Relaxed structures: Mg2AgGaSe4

Shear strain was applied to Mg2AgGaSe4 between [100] and [001]. The strain is the decrease of the right angle between them, in hundredths of a radian. Indices refer to the conventional cell of the ordered crystal (I-42m). On the tetragonal axes of the simpler crystal in which Ga and Ag aren't told apart, [001] is of the type <001> and [100] is of the type <110>. Only the atoms relaxed in the strained cells.

Mg2AgGaSe4 (I-42m), +1.12% shear strain between [100] and [001], relaxed in r2SCAN (our DFT code):
{"group": "C2", "cell": {"a": 12.765, "b": 6.012, "c": 6.012, "beta": 117.45}, "sites": [["Ag", "2a", 0, 0.9981, 0], ["Ga", "2b", 0, 0.5001, 0.5], ["Mg", "4c", 0.25, 0.9987, 0.7508], ["Se", "4c", 0.1229, 0.2694, 0.8542], ["Se", "4c", 0.1235, 0.7328, 0.3914]]}

Mg2AgGaSe4 (I-42m), +1.12% shear strain between [100] and [001], relaxed in PBEsol (our DFT code):
{"group": "C2", "cell": {"a": 12.774, "b": 5.956, "c": 5.956, "beta": 117.15}, "sites": [["Ag", "2a", 0, 0.9981, 0], ["Ga", "2b", 0, 0.5002, 0.5], ["Mg", "4c", 0.25, 0.9986, 0.7509], ["Se", "4c", 0.1214, 0.2662, 0.8559], ["Se", "4c", 0.1221, 0.7361, 0.3866]]}

Mg2AgGaSe4 (I-42m), +1.12% shear strain between [100] and [001], relaxed in LDA (CP2K):
{"group": "C2", "cell": {"a": 12.712, "b": 5.923, "c": 5.923, "beta": 117.13}, "sites": [["Ag", "2a", 0, 0.0002, 0], ["Ga", "2b", 0, 0.5008, 0.5], ["Mg", "4c", 0.2499, 0.9971, 0.7503], ["Se", "4c", 0.1209, 0.2653, 0.8554], ["Se", "4c", 0.121, 0.7371, 0.3836]]}

Mg2AgGaSe4 (I-42m), +2.25% shear strain between [100] and [001], relaxed in r2SCAN (our DFT code):
{"group": "C2", "cell": {"a": 12.705, "b": 6.012, "c": 6.012, "beta": 116.94}, "sites": [["Ag", "2a", 0, 0.9948, 0], ["Ga", "2b", 0, 0.4999, 0.5], ["Mg", "4c", 0.25, 0.9982, 0.7521], ["Se", "4c", 0.1223, 0.2705, 0.854], ["Se", "4c", 0.1241, 0.7339, 0.3922]]}

Mg2AgGaSe4 (I-42m), +2.25% shear strain between [100] and [001], relaxed in PBEsol (our DFT code):
{"group": "C2", "cell": {"a": 12.714, "b": 5.956, "c": 5.956, "beta": 116.64}, "sites": [["Ag", "2a", 0, 0.9962, 0], ["Ga", "2b", 0, 0.5003, 0.5], ["Mg", "4c", 0.2499, 0.9972, 0.7518], ["Se", "4c", 0.121, 0.2673, 0.8552], ["Se", "4c", 0.1224, 0.7372, 0.3865]]}

Mg2AgGaSe4 (I-42m), +2.25% shear strain between [100] and [001], relaxed in LDA (CP2K):
{"group": "C2", "cell": {"a": 12.653, "b": 5.923, "c": 5.924, "beta": 116.62}, "sites": [["Ag", "2a", 0, 0.9943, 0], ["Ga", "2b", 0, 0.4988, 0.5], ["Mg", "4c", 0.2498, 0.9991, 0.7507], ["Se", "4c", 0.1203, 0.2664, 0.8567], ["Se", "4c", 0.1215, 0.738, 0.3859]]}

Mg2AgGaSe4 (I-42m), +3.38% shear strain between [100] and [001], relaxed in r2SCAN (our DFT code):
{"group": "C2", "cell": {"a": 12.646, "b": 6.012, "c": 6.012, "beta": 116.43}, "sites": [["Ag", "2a", 0, 0.9928, 0], ["Ga", "2b", 0, 0.5001, 0.5], ["Mg", "4c", 0.2499, 0.9968, 0.7529], ["Se", "4c", 0.122, 0.2717, 0.8533], ["Se", "4c", 0.1244, 0.735, 0.392]]}

Mg2AgGaSe4 (I-42m), +3.38% shear strain between [100] and [001], relaxed in PBEsol (our DFT code):
{"group": "C2", "cell": {"a": 12.655, "b": 5.956, "c": 5.956, "beta": 116.12}, "sites": [["Ag", "2a", 0, 0.9941, 0], ["Ga", "2b", 0, 0.5005, 0.5], ["Mg", "4c", 0.2498, 0.9958, 0.7528], ["Se", "4c", 0.1207, 0.2685, 0.8545], ["Se", "4c", 0.1228, 0.7384, 0.3864]]}

Mg2AgGaSe4 (I-42m), +3.38% shear strain between [100] and [001], relaxed in LDA (CP2K):
{"group": "C2", "cell": {"a": 12.594, "b": 5.923, "c": 5.924, "beta": 116.11}, "sites": [["Ag", "2a", 0, 0.9969, 0], ["Ga", "2b", 0, 0.5006, 0.5], ["Mg", "4c", 0.2499, 0.9944, 0.7512], ["Se", "4c", 0.1205, 0.2676, 0.8541], ["Se", "4c", 0.1215, 0.7392, 0.3832]]}
